Relaxed structures from a DFT study of N on O's site in InGaZnO4 (P2/m)

They can include metastable forms and reference structures, such as a clean host or a free molecule. Learned potentials proposed many of the starting structures, and made any amorphous part.

A periodic cell (Ga24In24NO95Zn24, charge +3, net moment 2 μB), relaxed in HSE06:
168
Lattice="-6.6269 -7.6318 8.5523 -6.6422 7.5823 -8.6074 -3.3892 -9.5682 -8.6349" pbc="T T T"
O -9.846 -2.019 -15.095
Ga -8.366 -2.936 -14.465
O -9.986 -0.137 -12.844
O -6.753 -5.741 -12.75
O -8.346 -2.951 -12.652
O -11.608 -2.914 -12.731
O -8.339 2.756 -12.656
O -9.971 -5.741 -12.645
In -11.666 -4.801 -11.679
In -8.363 0.856 -11.66
In -10.016 -1.975 -11.643
In -8.364 -4.847 -11.501
In -6.666 -1.954 -11.529
O -11.722 -6.757 -10.724
O -6.698 -3.883 -10.595
O -8.395 -1.03 -10.618
O -8.374 -6.767 -10.523
O -10.038 -3.844 -10.501
O -6.696 1.803 -10.522
Ga -14.978 -6.746 -8.66
Zn -11.631 -6.699 -8.739
Zn -5.042 -6.715 -8.677
Ga -6.731 -9.584 -8.615
Ga -8.378 -6.742 -8.571
Ga -10.028 -3.869 -8.559
Zn -6.684 -3.871 -8.61
Zn -8.355 -0.999 -8.644
Ga -5.022 -0.994 -8.551
Ga -6.684 1.835 -8.587
O -6.696 3.744 -8.496
O -13.331 -7.682 -8.391
O -6.755 -7.71 -8.394
O -8.423 -4.853 -8.43
Ga -13.128 -9.494 -8.316
O -9.985 -7.667 -8.313
O -11.62 -4.8 -8.295
O -4.964 -4.794 -8.279
O -10.121 -1.953 -8.322
O -6.645 -1.909 -8.273
O -8.295 0.937 -8.254
O -13.449 -9.678 -6.467
O -6.721 -9.623 -6.463
O -15.017 -6.789 -6.515
O -8.397 -6.748 -6.464
O -8.313 4.693 -6.491
O -4.934 -6.708 -6.353
O -13.265 -3.873 -6.386
O -10.034 -3.896 -6.443
O -3.393 -3.873 -6.435
O -6.612 -3.839 -6.365
O -5.051 -1 -6.444
O -6.711 1.883 -6.426
O -4.912 4.842 -6.4
O -9.946 -9.546 -6.326
O -11.594 -6.697 -6.304
O -8.269 -0.962 -6.28
O -9.907 1.918 -6.295
Ga -8.336 -10.524 -6.163
Ga -3.328 -7.684 -6.176
Ga -4.987 -4.811 -6.159
Ga -6.64 -1.95 -6.165
Ga -8.307 0.932 -6.151
Zn -5.004 -10.523 -6.107
Ga -9.987 -7.673 -6.12
Zn -6.678 -7.673 -6.101
Ga -11.644 -4.816 -6.149
Zn -9.986 -1.961 -6.099
Zn -11.599 -10.591 -6.013
Zn -13.319 -7.623 -6.015
Zn -8.322 -4.821 -6.042
Zn -3.357 -1.937 -6.043
O -11.755 -1.042 -5.992
Zn -5.001 0.937 -6.043
Zn -6.663 3.782 -5.958
O -6.68 -13.284 -4.254
O -8.359 -10.53 -4.219
O -9.992 -7.677 -4.182
O -11.654 -4.795 -4.181
O -5.015 -4.81 -4.217
O -6.62 -1.985 -4.227
O -8.346 0.902 -4.173
O -10.002 -13.359 -4.095
O -11.667 -10.52 -4.066
O -13.298 -7.719 -4.07
O -6.669 -7.65 -4.117
O -8.291 -4.803 -4.062
O -3.358 -1.932 -4.062
O -4.983 0.947 -4.058
O -11.577 1.028 -4.105
O -9.979 -1.967 -4.032
In -11.839 -0.993 -3.709
In -6.695 -9.576 -3.168
In -5.016 -6.705 -3.166
In -8.235 -1.041 -3.218
In -9.949 1.992 -3.209
In -11.667 -12.437 -3.065
In -8.356 -12.405 -3.08
In -9.992 -9.574 -3.069
In -11.645 -6.734 -3.083
In -8.319 -6.73 -3.062
In -13.358 -3.942 -3.064
In -9.95 -3.891 -3.076
In -6.643 -3.874 -3.054
In -3.367 -3.856 -3.073
In -5 -0.987 -3.065
In -1.758 -0.977 -3.043
In -6.639 1.874 -3.045
In -3.336 1.884 -3.041
O -11.709 -14.37 -2.11
O -6.692 -11.45 -2.086
O -8.322 -8.647 -2.077
O -10.004 -5.78 -2.08
O -3.407 -5.795 -2.076
O -5.023 -2.907 -2.062
O -6.701 -0.061 -2.091
O -8.309 -14.345 -1.993
O -9.999 -11.478 -1.97
O -5.033 -8.598 -2.027
O -8.298 -2.853 -1.979
O -11.635 -8.619 -1.941
O -6.636 -5.781 -1.945
O -1.722 -2.895 -1.921
O -3.358 -0.011 -1.923
N -10.856 -0.956 -1.665
O -9.869 -0.088 -1.744
O -11.305 -0.971 -0.379
Ga -5.03 -8.594 -0.177
Zn -6.676 -11.464 -0.101
Zn -8.332 -8.612 -0.097
Zn -9.978 -5.759 -0.093
Zn -3.352 -5.74 -0.107
Zn -5 -2.883 -0.08
Zn -6.583 -0.013 -0.11
Ga -10.001 -11.486 -0.026
Ga -6.683 -5.758 -0.01
Ga -8.299 -2.892 -0.035
Ga -1.701 -2.879 0.004
O -8.387 -12.459 0.145
Zn -11.632 -3.022 0.083
O -9.93 -15.287 0.216
O -10.039 -9.609 0.17
O -11.698 -6.737 0.188
O -6.715 -3.875 0.175
O -9.915 -3.792 0.153
O -1.712 -0.985 0.186
O -5.06 -6.778 0.268
O -8.279 -6.676 0.292
O -3.294 -3.813 0.323
O -8.264 -1.014 0.283
O -4.926 -0.946 0.319
O -6.557 -9.493 0.356
O -6.711 -5.746 2.135
O -8.367 -2.926 2.147
O -8.284 -8.562 2.22
O -9.921 -5.665 2.221
O -4.93 -2.833 2.254
Ga -6.71 -9.581 2.38
Ga -8.31 -6.677 2.432
Zn -4.99 -6.633 2.45
Ga -3.305 -3.779 2.43
Zn -8.336 -12.433 2.52
Ga -9.929 -3.826 2.548
Zn -6.635 -3.824 2.551
O -6.856 -9.696 4.376
O -8.329 -6.682 4.366
In -6.654 -5.704 5.513
O -6.69 -7.67 6.385
Zn -6.737 -7.572 8.341

A periodic cell (Ga24In24NO95Zn24, charge +4, net moment 1 μB), relaxed in HSE06:
168
Lattice="-6.6269 -7.6318 8.5523 -6.6422 7.5823 -8.6074 -3.3892 -9.5682 -8.6349" pbc="T T T"
O -9.932 -1.955 -14.926
Ga -8.283 -2.951 -14.566
O -13.331 -5.786 -12.825
O -10.006 -5.761 -12.672
O -6.712 -5.723 -12.748
O -8.346 -2.909 -12.684
O -9.986 -0.087 -12.71
O -8.328 2.771 -12.706
O -11.605 -2.892 -12.618
In -11.676 -4.845 -11.663
In -8.378 -4.844 -11.636
In -6.689 -1.889 -11.608
In -8.321 0.922 -11.58
In -10.007 -1.978 -11.518
O -11.695 -6.762 -10.69
O -8.356 -0.997 -10.606
O -8.364 -6.733 -10.544
O -10.002 -3.895 -10.502
O -6.726 -3.845 -10.55
Zn -5.152 -6.674 -8.785
Ga -14.846 -6.678 -8.745
Zn -11.648 -6.734 -8.713
Ga -8.379 -6.765 -8.615
Ga -10.037 -3.875 -8.574
Zn -6.696 -3.842 -8.593
Zn -8.348 -0.976 -8.623
Ga -5.011 -0.964 -8.596
Ga -6.667 1.866 -8.576
O -13.358 -7.756 -8.476
O -6.756 -7.737 -8.46
O -8.381 -4.858 -8.397
O -10.078 -1.978 -8.398
O -6.713 3.751 -8.417
O -9.973 -7.674 -8.305
O -11.646 -4.797 -8.294
O -4.972 -4.793 -8.337
O -6.617 -1.92 -8.33
O -8.285 0.968 -8.292
Zn -6.661 7.127 -8.206
O -15.149 -6.863 -6.705
O -13.409 -9.63 -6.494
O -6.704 -9.633 -6.518
O -8.371 -6.774 -6.487
O -4.869 -6.762 -6.515
O -10.03 -3.909 -6.494
O -3.4 -3.891 -6.497
O -6.595 -3.827 -6.467
O -5.068 -0.991 -6.468
O -9.963 -9.566 -6.359
O -11.627 -6.7 -6.37
O -11.681 -1.031 -6.394
O -8.246 -0.952 -6.388
O -6.697 1.861 -6.435
O -8.343 4.71 -6.447
O -13.256 -3.81 -6.279
O -9.93 1.887 -6.298
O -4.921 4.788 -6.27
Ga -8.339 -10.519 -6.176
Ga -10.005 -7.681 -6.19
Ga -11.649 -4.815 -6.163
Ga -4.966 -4.845 -6.196
Zn -11.679 -10.531 -6.084
Zn -13.344 -7.691 -6.117
Zn -6.659 -7.699 -6.115
Zn -8.335 -4.837 -6.099
Zn -9.953 -1.965 -6.109
Ga -6.643 -1.914 -6.137
Zn -3.37 -1.938 -6.113
Ga -8.298 0.939 -6.128
Zn -4.991 0.944 -6.03
Zn -6.644 3.789 -6.023
Zn -5.102 -10.575 -5.925
Ga -3.349 -7.679 -5.93
O -5.033 -4.86 -4.279
O -9.988 -13.16 -4.162
O -8.321 -10.469 -4.229
O -10.008 -7.67 -4.248
O -11.63 -4.811 -4.222
O -6.665 -1.971 -4.227
O -8.319 0.9 -4.192
O -11.701 -10.487 -4.076
O -6.616 -7.656 -4.137
O -13.335 -7.643 -4.129
O -8.283 -4.801 -4.144
O -9.864 -1.997 -4.131
O -3.428 -1.992 -4.127
O -11.656 0.849 -3.966
O -4.97 0.934 -4.042
In -8.335 -6.728 -3.185
In -11.486 -1.081 -3.178
In -1.835 -1.067 -3.158
In -11.665 -12.38 -3.092
In -8.316 -12.357 -3.114
In -9.993 -9.549 -3.112
In -6.675 -9.537 -3.069
In -11.646 -6.709 -3.124
In -5.023 -6.711 -3.066
In -13.298 -3.88 -3.135
In -9.947 -3.892 -3.092
In -6.666 -3.85 -3.12
In -3.383 -3.886 -3.111
In -8.284 -1.004 -3.064
In -5.029 -0.996 -3.063
In -9.951 1.874 -3.067
In -6.651 1.87 -3.072
In -3.342 1.891 -3.026
O -11.662 -14.318 -2.199
O -6.685 -11.441 -2.08
O -8.345 -8.584 -2.093
O -9.965 -5.795 -2.108
O -3.407 -5.753 -2.053
O -11.641 -2.915 -2.134
O -5.039 -2.94 -2.084
O -6.669 -0.051 -2.069
O -8.312 -14.24 -2.032
O -9.989 -11.427 -1.97
O -11.638 -8.591 -1.983
O -13.281 -5.755 -1.981
O -6.68 -5.755 -2.027
O -8.296 -2.928 -1.951
O -1.702 -2.897 -1.997
O -9.956 -0.063 -1.989
O -3.333 -0.061 -1.952
O -5.035 -8.566 -1.9
N -9.964 -15.563 -0.424
Ga -6.677 -5.74 -0.165
Ga -9.985 -11.455 -0.053
Zn -6.658 -11.408 -0.111
Zn -8.321 -8.572 -0.119
Zn -9.946 -5.777 -0.125
Zn -3.369 -5.743 -0.059
Zn -11.59 -2.979 -0.143
Zn -4.994 -2.892 -0.093
Zn -6.654 -0.043 -0.082
Ga -5.046 -8.579 0.038
Ga -8.334 -2.912 -0.003
Ga -1.712 -2.948 -0.04
Ga -9.963 -0.073 -0.043
Ga -3.348 -0.06 -0.012
O -1.742 -1.067 0.072
O -8.356 -12.427 0.174
O -10.025 -9.569 0.185
O -11.67 -6.722 0.169
O -6.714 -3.921 0.25
O -11.525 -1.046 0.173
O -8.364 -1.03 0.174
O -6.642 -9.496 0.346
O -5.126 -6.687 0.277
O -9.915 -3.866 0.304
O -3.299 -3.821 0.312
O -4.948 -0.955 0.298
O -8.201 -6.636 0.394
O -8.366 -2.883 2.136
O -8.267 -8.562 2.338
O -9.884 -5.71 2.343
O -4.893 -2.821 2.254
Zn -8.323 -12.442 2.465
Ga -6.653 -9.515 2.466
Ga -8.288 -6.685 2.475
Ga -9.936 -3.83 2.479
Zn -6.631 -3.761 2.457
Ga -3.3 -3.806 2.479
Zn -4.992 -6.675 2.553
O -6.709 -5.728 2.63
O -6.655 -9.436 4.502
O -8.318 -6.782 4.517
In -6.675 -5.555 5.104
O -6.583 -6.732 7.217

A periodic cell (Ga24In24NO95Zn24, charge +2, net moment 1 μB), relaxed in HSE06:
168
Lattice="-6.6269 -7.6318 8.5523 -6.6422 7.5823 -8.6074 -3.3892 -9.5682 -8.6349" pbc="T T T"
O -9.958 -1.915 -14.976
Ga -8.307 -2.935 -14.666
O -13.309 -5.773 -12.861
O -6.72 -5.752 -12.803
O -8.38 -2.895 -12.768
O -9.999 -5.76 -12.683
O -11.614 -2.896 -12.658
O -10.006 -0.085 -12.682
O -8.314 2.784 -12.669
In -11.67 -4.837 -11.681
In -8.36 -4.824 -11.663
In -10.004 -1.987 -11.557
In -6.693 -1.931 -11.644
In -8.321 0.907 -11.582
O -11.695 -6.755 -10.704
O -6.731 -3.85 -10.669
O -8.365 -6.731 -10.565
O -8.354 -1.017 -10.617
O -10.014 -3.892 -10.525
Ga -14.938 -6.736 -8.772
Zn -11.674 -6.727 -8.72
Zn -5.101 -6.733 -8.727
Zn -6.685 -3.872 -8.685
Ga -8.384 -6.738 -8.625
Ga -10.027 -3.897 -8.581
Zn -8.325 -1.012 -8.633
Ga -5.028 -1 -8.588
Ga -6.668 1.849 -8.571
O -13.383 -7.737 -8.486
O -6.777 -7.726 -8.458
O -8.405 -4.862 -8.41
O -10.069 -2.002 -8.392
O -6.715 3.736 -8.426
O -9.984 -7.648 -8.315
O -11.651 -4.794 -8.296
O -4.975 -4.813 -8.31
O -6.615 -1.941 -8.289
O -8.277 0.94 -8.281
Zn -6.675 7.287 -8.316
O -15.131 -6.845 -6.589
O -13.393 -9.612 -6.502
O -6.714 -9.611 -6.502
O -8.378 -6.769 -6.467
O -10.037 -3.918 -6.466
O -3.399 -3.906 -6.456
O -8.331 4.708 -6.464
O -9.953 -9.549 -6.39
O -11.629 -6.697 -6.353
O -4.908 -6.736 -6.41
O -11.682 -1.047 -6.388
O -8.246 -0.965 -6.355
O -5.056 -1.008 -6.442
O -6.695 1.854 -6.431
O -13.264 -3.824 -6.269
O -6.596 -3.841 -6.344
O -9.924 1.88 -6.302
O -4.924 4.774 -6.302
Ga -8.337 -10.509 -6.195
Ga -10.001 -7.666 -6.177
Ga -4.993 -4.827 -6.159
Zn -11.673 -10.522 -6.108
Zn -13.355 -7.679 -6.105
Zn -6.675 -7.68 -6.08
Ga -11.65 -4.815 -6.149
Zn -8.319 -4.828 -6.083
Zn -9.95 -1.978 -6.109
Ga -6.639 -1.953 -6.145
Zn -3.366 -1.961 -6.11
Ga -8.293 0.918 -6.134
Zn -5.081 -10.553 -5.983
Zn -4.986 0.923 -6.039
Zn -6.639 3.784 -6.025
Ga -3.366 -7.654 -5.91
O -9.999 -13.256 -4.179
O -8.33 -10.474 -4.25
O -10.003 -7.667 -4.233
O -5.015 -4.855 -4.211
O -11.642 -4.806 -4.2
O -6.661 -1.957 -4.2
O -8.312 0.905 -4.192
O -11.659 -10.477 -4.122
O -13.326 -7.654 -4.113
O -6.627 -7.642 -4.095
O -8.292 -4.809 -4.096
O -9.874 -1.989 -4.121
O -3.405 -1.978 -4.115
O -13.288 -1.858 -4.102
O -4.957 0.936 -4.05
O -11.682 0.868 -4.008
In -8.321 -12.357 -3.168
In -11.493 -1.058 -3.186
In -1.811 -1.03 -3.181
In -11.688 -12.379 -3.134
In -10.001 -9.558 -3.112
In -6.674 -9.544 -3.091
In -11.65 -6.723 -3.114
In -8.331 -6.719 -3.12
In -13.296 -3.874 -3.098
In -9.954 -3.887 -3.082
In -6.662 -3.86 -3.092
In -3.372 -3.876 -3.092
In -8.278 -1.001 -3.067
In -5.024 -0.991 -3.072
In -9.941 1.881 -3.104
In -6.635 1.881 -3.064
In -3.327 1.909 -3.05
In -5.034 -6.701 -3.002
O -11.714 -14.286 -2.183
O -8.266 -14.218 -2.105
O -6.693 -11.445 -2.102
O -8.352 -8.617 -2.1
O -9.995 -5.792 -2.094
O -11.642 -2.885 -2.11
O -5.025 -2.919 -2.075
O -6.663 -0.037 -2.064
O -9.99 -11.456 -1.996
O -11.645 -8.612 -1.978
O -13.282 -5.765 -1.968
O -3.38 -5.749 -2.033
O -8.308 -2.91 -1.951
O -1.691 -2.859 -1.978
O -9.969 -0.053 -1.993
O -3.303 -0.039 -1.974
O -5.035 -8.604 -1.91
O -6.683 -5.754 -1.941
N -9.96 -15.343 -0.319
Ga -10.005 -11.502 -0.06
Zn -6.684 -11.447 -0.129
Zn -8.334 -8.618 -0.132
Zn -9.962 -5.791 -0.116
Zn -11.601 -2.96 -0.114
Zn -4.994 -2.886 -0.093
Zn -6.651 -0.02 -0.075
Ga -5.037 -8.613 0.021
Ga -6.681 -5.758 -0.011
Zn -3.356 -5.757 -0.049
Ga -8.331 -2.903 -0.009
Ga -1.703 -2.927 -0.021
Ga -9.974 -0.05 -0.04
Ga -3.341 -0.032 -0.024
O -1.753 -1.051 0.122
O -8.375 -12.465 0.163
O -10.035 -9.612 0.181
O -11.681 -6.749 0.18
O -5.081 -6.735 0.23
O -6.713 -3.884 0.217
O -8.371 -1.015 0.163
O -6.641 -9.525 0.347
O -8.259 -6.7 0.34
O -9.914 -3.866 0.295
O -3.293 -3.822 0.316
O -11.536 -1.028 0.263
O -4.934 -0.943 0.283
O -8.361 -2.884 2.123
O -6.69 -5.754 2.226
O -4.897 -2.817 2.249
O -9.875 -5.728 2.317
O -8.262 -8.577 2.358
Zn -8.33 -12.459 2.49
Ga -6.65 -9.533 2.457
Ga -8.275 -6.696 2.46
Ga -9.935 -3.84 2.453
Zn -6.634 -3.785 2.467
Ga -3.294 -3.804 2.454
Zn -4.993 -6.686 2.553
O -8.223 -6.727 4.48
In -6.63 -5.556 5.387
O -6.529 -6.678 7.294

A periodic cell (Ga24In24NO95Zn24, charge +1, net moment 2 μB), relaxed in HSE06:
168
Lattice="-6.6269 -7.6318 8.5523 -6.6422 7.5823 -8.6074 -3.3892 -9.5682 -8.6349" pbc="T T T"
O -9.964 -1.903 -15.032
Ga -8.319 -2.929 -14.699
O -13.311 -5.775 -12.856
O -6.721 -5.751 -12.809
O -8.386 -2.892 -12.793
O -10 -5.768 -12.691
O -11.619 -2.896 -12.675
O -10.012 -0.09 -12.702
O -8.318 2.77 -12.678
In -11.669 -4.838 -11.691
In -8.361 -4.824 -11.683
In -6.695 -1.935 -11.662
In -10.008 -1.985 -11.575
In -8.327 0.899 -11.6
O -11.692 -6.756 -10.707
O -6.735 -3.848 -10.678
O -8.365 -6.724 -10.567
O -8.353 -1.022 -10.631
O -10.006 -3.891 -10.544
Ga -13.357 -9.606 -8.667
Ga -14.912 -6.686 -8.749
Zn -11.659 -6.734 -8.727
Zn -5.134 -6.677 -8.711
Zn -6.694 -3.851 -8.693
Ga -8.385 -6.729 -8.63
Ga -10.016 -3.887 -8.596
Zn -8.332 -1.015 -8.642
Ga -5.027 -1.003 -8.586
Ga -6.673 1.834 -8.573
Ga -8.352 4.629 -8.61
O -13.378 -7.72 -8.461
O -6.78 -7.708 -8.429
O -8.4 -4.853 -8.41
O -10.06 -2.003 -8.417
O -6.717 3.714 -8.385
Zn -6.671 7.222 -8.409
O -9.971 -7.654 -8.318
O -11.62 -4.805 -8.32
O -4.985 -4.767 -8.292
O -6.621 -1.928 -8.281
O -8.284 0.929 -8.279
O -15.117 -6.825 -6.561
O -13.39 -9.608 -6.503
O -6.721 -9.598 -6.49
O -8.386 -6.752 -6.456
O -10.039 -3.9 -6.461
O -8.339 4.699 -6.452
O -9.951 -9.545 -6.378
O -11.616 -6.704 -6.362
O -4.922 -6.704 -6.375
O -13.253 -3.86 -6.354
O -3.4 -3.877 -6.435
O -11.682 -1.04 -6.443
O -5.048 -1.019 -6.423
O -6.699 1.831 -6.423
O -6.606 -3.829 -6.326
O -8.259 -0.974 -6.337
O -9.924 1.873 -6.296
O -4.928 4.77 -6.3
Ga -8.337 -10.509 -6.185
Ga -9.994 -7.666 -6.166
Ga -11.641 -4.823 -6.159
Zn -11.672 -10.522 -6.111
Zn -13.35 -7.673 -6.108
Zn -6.68 -7.664 -6.071
Zn -8.325 -4.815 -6.072
Ga -4.994 -4.799 -6.141
Zn -9.974 -1.966 -6.061
Ga -6.642 -1.945 -6.128
Ga -8.3 0.909 -6.125
Zn -5.072 -10.546 -6.01
Zn -3.343 -1.938 -6.049
Zn -4.985 0.917 -6.037
Zn -6.642 3.769 -6.036
Ga -3.371 -7.646 -5.939
O -9.997 -13.289 -4.155
O -8.331 -10.479 -4.239
O -9.998 -7.67 -4.224
O -11.64 -4.83 -4.216
O -5.011 -4.827 -4.196
O -13.287 -1.992 -4.216
O -6.66 -1.945 -4.186
O -8.311 0.904 -4.185
O -11.652 -10.483 -4.124
O -13.318 -7.659 -4.119
O -6.634 -7.635 -4.086
O -8.299 -4.795 -4.085
O -9.944 -1.949 -4.077
O -3.324 -1.928 -4.059
O -4.959 0.939 -4.051
O -11.674 0.893 -4.016
In -8.323 -12.367 -3.16
In -11.685 -12.388 -3.14
In -9.998 -9.559 -3.1
In -6.672 -9.543 -3.083
In -11.647 -6.728 -3.111
In -8.331 -6.71 -3.101
In -13.299 -3.899 -3.112
In -9.97 -3.874 -3.086
In -3.353 -3.855 -3.085
In -6.662 -3.845 -3.079
In -11.611 -1.047 -3.096
In -8.304 -0.995 -3.06
In -4.994 -0.983 -3.062
In -1.685 -1.006 -3.065
In -9.947 1.875 -3.1
In -6.635 1.876 -3.063
In -3.324 1.902 -3.057
In -5.032 -6.692 -3.008
O -11.734 -14.28 -2.17
O -8.25 -14.213 -2.08
O -6.686 -11.449 -2.102
O -8.351 -8.616 -2.091
O -10.001 -5.788 -2.092
O -11.652 -2.951 -2.088
O -5.017 -2.908 -2.069
O -6.662 -0.042 -2.064
O -9.995 -11.459 -1.994
O -11.652 -8.618 -1.98
O -13.287 -5.786 -1.967
O -3.375 -5.751 -2.042
O -9.972 -0.037 -1.967
O -5.028 -8.6 -1.92
O -6.679 -5.741 -1.942
O -8.314 -2.901 -1.947
O -1.69 -2.928 -1.939
O -3.312 -0.013 -1.942
O -9.936 -16.128 -1.187
N -9.971 -15.172 -0.222
Ga -10.007 -11.48 -0.056
Zn -6.662 -11.446 -0.12
Zn -8.331 -8.609 -0.108
Zn -9.966 -5.785 -0.114
Zn -3.357 -5.762 -0.058
Zn -11.604 -2.981 -0.109
Zn -4.994 -2.882 -0.088
Zn -6.645 -0.022 -0.081
Ga -5.028 -8.607 0.024
Ga -6.678 -5.749 -0.002
Ga -8.326 -2.897 -0.007
Ga -3.347 -0.02 -0.01
O -8.374 -12.425 0.172
O -10.04 -9.602 0.168
O -11.683 -6.756 0.183
O -5.075 -6.727 0.205
O -6.71 -3.87 0.211
O -1.776 -1.073 0.155
O -8.363 -1.01 0.18
O -6.631 -9.525 0.317
O -8.263 -6.682 0.315
O -9.905 -3.86 0.305
O -3.309 -3.834 0.339
O -11.52 -1.044 0.28
O -4.936 -0.943 0.303
O -8.353 -2.887 2.136
O -6.687 -5.754 2.185
O -8.253 -8.568 2.283
O -9.885 -5.726 2.296
O -4.905 -2.818 2.269
Ga -6.647 -9.557 2.435
Ga -9.935 -3.839 2.447
Zn -8.33 -12.444 2.491
Ga -8.277 -6.693 2.46
Zn -6.634 -3.797 2.491
Ga -3.303 -3.812 2.461
Zn -4.998 -6.691 2.567
O -8.241 -6.698 4.447
In -6.638 -5.595 5.44

A periodic cell (Ga24In24NO95Zn24, charge +2, net moment 1 μB), relaxed in HSE06:
168
Lattice="-6.6269 -7.6318 8.5523 -6.6422 7.5823 -8.6074 -3.3892 -9.5682 -8.6349" pbc="T T T"
O -9.953 -1.945 -14.96
Ga -8.349 -2.923 -14.746
O -13.316 -5.811 -12.784
O -6.714 -5.792 -12.793
O -8.359 -2.921 -12.804
O -9.982 -0.066 -12.826
O -11.652 -2.89 -12.684
O -8.314 2.805 -12.671
O -10.05 -5.798 -12.646
In -11.681 -4.79 -11.678
In -8.362 -4.822 -11.688
In -10.003 -1.954 -11.682
In -6.691 -1.962 -11.675
In -8.336 0.898 -11.666
O -6.722 -3.877 -10.679
O -8.36 -1.015 -10.68
O -11.701 -6.745 -10.599
O -8.369 -6.722 -10.559
O -10.007 -3.859 -10.57
Zn -5.042 -6.712 -8.68
Zn -6.693 -3.85 -8.698
Zn -8.34 -0.993 -8.695
Ga -6.723 -9.601 -8.605
Zn -11.679 -6.732 -8.618
Ga -8.369 -6.726 -8.623
Ga -10.019 -3.86 -8.631
Ga -5.035 -1.002 -8.592
Ga -6.676 1.851 -8.591
Ga -8.319 4.7 -8.586
O -13.371 -7.73 -8.474
O -9.979 -7.664 -8.351
O -6.764 -7.707 -8.42
O -11.626 -4.797 -8.367
O -8.414 -4.843 -8.413
O -10.064 -1.975 -8.423
O -6.713 3.728 -8.376
O -4.988 -4.769 -8.297
O -6.642 -1.916 -8.288
O -8.28 0.938 -8.287
O -13.376 -9.616 -6.51
O -6.733 -9.597 -6.475
O -15.007 -6.771 -6.525
O -11.61 -6.69 -6.469
O -8.407 -6.749 -6.48
O -10.063 -3.88 -6.489
O -3.393 -3.867 -6.458
O -11.688 -1.022 -6.455
O -9.954 -9.551 -6.385
O -13.247 -3.837 -6.384
O -5.048 -1.017 -6.44
O -6.688 1.84 -6.414
O -8.33 4.702 -6.407
O -4.956 -6.671 -6.35
O -6.618 -3.811 -6.33
O -8.267 -0.949 -6.312
O -9.872 1.9 -6.306
O -4.926 4.758 -6.28
Ga -8.328 -10.507 -6.156
Ga -9.987 -7.681 -6.162
Ga -3.345 -7.647 -6.164
Ga -4.999 -4.783 -6.172
Zn -11.676 -10.542 -6.099
Zn -5.026 -10.508 -6.067
Zn -13.331 -7.696 -6.075
Zn -6.678 -7.658 -6.11
Ga -11.645 -4.794 -6.14
Zn -8.343 -4.799 -6.111
Zn -9.976 -1.951 -6.063
Ga -6.654 -1.929 -6.148
Ga -8.273 0.922 -6.111
Zn -3.364 -1.952 -6.021
Zn -5.007 0.906 -6.02
Zn -6.638 3.773 -6.025
O -8.356 -10.518 -4.215
O -10.034 -7.671 -4.243
O -11.644 -4.846 -4.225
O -4.996 -4.786 -4.227
O -13.3 -1.973 -4.221
O -6.661 -1.919 -4.197
O -9.992 -13.404 -4.124
O -11.643 -10.532 -4.121
O -13.278 -7.666 -4.119
O -6.664 -7.651 -4.124
O -8.328 -4.785 -4.124
O -9.948 -1.945 -4.073
O -11.619 0.907 -4.096
O -8.305 0.941 -4.145
O -3.324 -1.926 -4.039
O -4.961 0.927 -4.035
In -8.351 -6.715 -3.168
In -4.996 -6.702 -3.171
In -6.66 -3.83 -3.169
In -11.679 -12.448 -3.12
In -8.351 -12.427 -3.096
In -10.007 -9.581 -3.091
In -6.69 -9.542 -3.085
In -11.652 -6.728 -3.058
In -13.301 -3.879 -3.105
In -9.974 -3.867 -3.076
In -3.348 -3.843 -3.058
In -11.635 -1.025 -3.088
In -8.309 -1 -3.056
In -9.976 1.851 -3.067
In -4.99 -0.992 -3.038
In -1.683 -0.989 -3.006
In -6.616 1.853 -3.037
In -3.33 1.881 -3.006
O -11.693 -14.357 -2.113
O -6.714 -11.463 -2.091
O -8.366 -8.595 -2.1
O -9.98 -5.788 -2.086
O -3.394 -5.765 -2.069
O -6.658 -5.743 -2.072
O -11.652 -2.943 -2.095
O -5.044 -2.927 -2.059
O -8.351 -14.343 -1.992
O -10.006 -11.495 -1.998
O -11.658 -8.637 -1.988
O -5.023 -8.555 -1.954
O -13.303 -5.775 -1.984
O -6.671 -0.051 -2.048
O -9.967 -0.043 -1.957
O -8.283 -2.928 -1.942
O -1.68 -2.893 -1.922
O -3.338 -0.031 -1.904
Ga -6.664 -5.753 -0.234
Zn -6.699 -11.446 -0.102
Zn -8.334 -8.592 -0.108
Zn -9.962 -5.772 -0.094
Zn -3.332 -5.725 -0.093
Zn -11.626 -2.925 -0.108
Zn -4.974 -2.896 -0.087
Zn -6.637 -0.052 -0.065
Ga -8.367 -14.331 -0.048
Ga -10.012 -11.478 -0.048
Ga -5.034 -8.59 -0.018
Ga -8.317 -2.928 -0.005
Ga -9.964 -0.072 -0.016
O -8.399 -12.454 0.141
O -10.044 -9.596 0.134
O -11.69 -6.752 0.147
O -9.955 -15.269 0.245
O -8.354 -1.046 0.193
O -1.718 -1.005 0.217
O -6.628 -9.509 0.292
O -5.11 -6.678 0.273
O -8.19 -6.632 0.333
O -6.695 -3.948 0.284
O -9.917 -3.836 0.306
O -3.277 -3.803 0.338
O -11.559 -0.991 0.29
O -4.934 -0.968 0.327
O -8.283 -8.588 2.238
O -9.927 -5.737 2.24
O -8.329 -2.925 2.154
O -4.878 -2.822 2.306
Ga -6.65 -9.535 2.448
N -6.697 -5.776 2.437
Zn -8.325 -12.416 2.506
Ga -8.381 -6.745 2.513
Zn -4.878 -6.693 2.538
Ga -9.941 -3.847 2.456
Ga -3.273 -3.802 2.495
Zn -6.586 -3.733 2.543
O -8.337 -6.726 4.443
In -6.645 -5.746 5.555
O -6.648 -7.665 6.524
Zn -6.626 -7.648 8.513
